Relaxed structures: Sc6Zr3SO2

Shear strain was applied to Sc6Zr3SO2 between [001] and [010]. The strain is the decrease of the right angle between them, in hundredths of a radian. Indices refer to the conventional cell of the ordered crystal (C2/m). Only the atoms relaxed in the strained cells.

Sc6Zr3SO2 (C2/m), +2.25% shear strain between [001] and [010], relaxed in r2SCAN:
{"group": "P-1", "cell": {"a": 5.963, "b": 6.216, "c": 6.223, "alpha": 97.0, "beta": 93.04, "gamma": 91.11}, "sites": [["O", "2i", 0.1643, 0.1654, 0.1664], ["S", "1h", 0.5, 0.5, 0.5], ["Sc", "2i", 0.002, 0.8481, 0.1551], ["Sc", "2i", 0.3075, 0.4881, 0.1432], ["Sc", "2i", 0.3087, 0.1489, 0.4956], ["Zr", "1d", 0.5, 0, 0], ["Zr", "2i", 0.1633, 0.6751, 0.6752]]}

Sc6Zr3SO2 (C2/m), +2.25% shear strain between [001] and [010], relaxed in PBEsol:
{"group": "P-1", "cell": {"a": 5.877, "b": 6.147, "c": 6.154, "alpha": 97.24, "beta": 92.94, "gamma": 91.01}, "sites": [["O", "2i", 0.1668, 0.1641, 0.1651], ["S", "1h", 0.5, 0.5, 0.5], ["Sc", "2i", 0.0024, 0.8469, 0.1562], ["Sc", "2i", 0.3091, 0.4882, 0.1422], ["Sc", "2i", 0.3104, 0.1482, 0.4963], ["Zr", "1d", 0.5, 0, 0], ["Zr", "2i", 0.1604, 0.6752, 0.6752]]}

Sc6Zr3SO2 (C2/m), +2.25% shear strain between [001] and [010], relaxed in HSE06:
{"group": "P-1", "cell": {"a": 5.975, "b": 6.204, "c": 6.212, "alpha": 96.76, "beta": 93.17, "gamma": 91.24}, "sites": [["O", "2i", 0.163, 0.1662, 0.1673], ["S", "1h", 0.5, 0.5, 0.5], ["Sc", "2i", 0.0018, 0.849, 0.1543], ["Sc", "2i", 0.3059, 0.4879, 0.1435], ["Sc", "2i", 0.307, 0.1493, 0.4955], ["Zr", "1d", 0.5, 0, 0], ["Zr", "2i", 0.167, 0.6749, 0.6749]]}

Sc6Zr3SO2 (C2/m), +4.5% shear strain between [001] and [010], relaxed in r2SCAN:
{"group": "P-1", "cell": {"a": 5.964, "b": 6.213, "c": 6.228, "alpha": 97.01, "beta": 94.0, "gamma": 90.14}, "sites": [["O", "2i", 0.1643, 0.1649, 0.1669], ["S", "1h", 0.5, 0.5, 0.5], ["Sc", "2i", 0.004, 0.8496, 0.1568], ["Sc", "2i", 0.3069, 0.4842, 0.1404], ["Sc", "2i", 0.3094, 0.1517, 0.4992], ["Zr", "1d", 0.5, 0, 0], ["Zr", "2i", 0.1633, 0.675, 0.6753]]}

Sc6Zr3SO2 (C2/m), +4.5% shear strain between [001] and [010], relaxed in PBEsol:
{"group": "P-1", "cell": {"a": 5.878, "b": 6.144, "c": 6.158, "alpha": 97.25, "beta": 93.91, "gamma": 90.04}, "sites": [["O", "2i", 0.1667, 0.1635, 0.1656], ["S", "1h", 0.5, 0.5, 0.5], ["Sc", "2i", 0.005, 0.8483, 0.1577], ["Sc", "2i", 0.3085, 0.484, 0.1392], ["Sc", "2i", 0.3111, 0.1511, 0.5002], ["Zr", "1d", 0.5, 0, 0], ["Zr", "2i", 0.1605, 0.6752, 0.6752]]}

Sc6Zr3SO2 (C2/m), +4.5% shear strain between [001] and [010], relaxed in HSE06:
{"group": "P-1", "cell": {"a": 5.977, "b": 6.201, "c": 6.216, "alpha": 96.77, "beta": 94.13, "gamma": 90.28}, "sites": [["O", "2i", 0.163, 0.1655, 0.1678], ["S", "1h", 0.5, 0.5, 0.5], ["Sc", "2i", 0.0036, 0.8506, 0.156], ["Sc", "2i", 0.3054, 0.4839, 0.1406], ["Sc", "2i", 0.3077, 0.1521, 0.4991], ["Zr", "1d", 0.5, 0, 0], ["Zr", "2i", 0.167, 0.6749, 0.6748]]}

Sc6Zr3SO2 (C2/m), +6.75% shear strain between [001] and [010], relaxed in r2SCAN:
{"group": "P-1", "cell": {"a": 5.966, "b": 6.21, "c": 6.233, "alpha": 82.97, "beta": 85.04, "gamma": 89.18}, "sites": [["O", "2i", 0.3358, 0.3357, 0.1673], ["S", "1b", 0, 0, 0.5], ["Sc", "2i", 0.1898, 0.3454, 0.5027], ["Sc", "2i", 0.1936, 0.0201, 0.1375], ["Sc", "2i", 0.4937, 0.6491, 0.1584], ["Zr", "1c", 0, 0.5, 0], ["Zr", "2i", 0.3366, 0.825, 0.6753]]}

Sc6Zr3SO2 (C2/m), +6.75% shear strain between [001] and [010], relaxed in PBEsol:
{"group": "P-1", "cell": {"a": 5.88, "b": 6.142, "c": 6.163, "alpha": 82.73, "beta": 85.13, "gamma": 89.07}, "sites": [["O", "2i", 0.3336, 0.3371, 0.1661], ["S", "1b", 0, 0, 0.5], ["Sc", "2i", 0.1881, 0.3459, 0.5039], ["Sc", "2i", 0.1921, 0.0206, 0.1362], ["Sc", "2i", 0.4924, 0.6504, 0.1593], ["Zr", "1c", 0, 0.5, 0], ["Zr", "2i", 0.3395, 0.8247, 0.6753]]}

Sc6Zr3SO2 (C2/m), +6.75% shear strain between [001] and [010], relaxed in HSE06:
{"group": "P-1", "cell": {"a": 5.978, "b": 6.198, "c": 6.221, "alpha": 83.21, "beta": 84.91, "gamma": 89.32}, "sites": [["O", "2i", 0.337, 0.3351, 0.1683], ["S", "1b", 0, 0, 0.5], ["Sc", "2i", 0.1915, 0.3452, 0.5025], ["Sc", "2i", 0.1951, 0.0202, 0.1378], ["Sc", "2i", 0.4945, 0.648, 0.1578], ["Zr", "1c", 0, 0.5, 0], ["Zr", "2i", 0.3328, 0.8249, 0.6747]]}
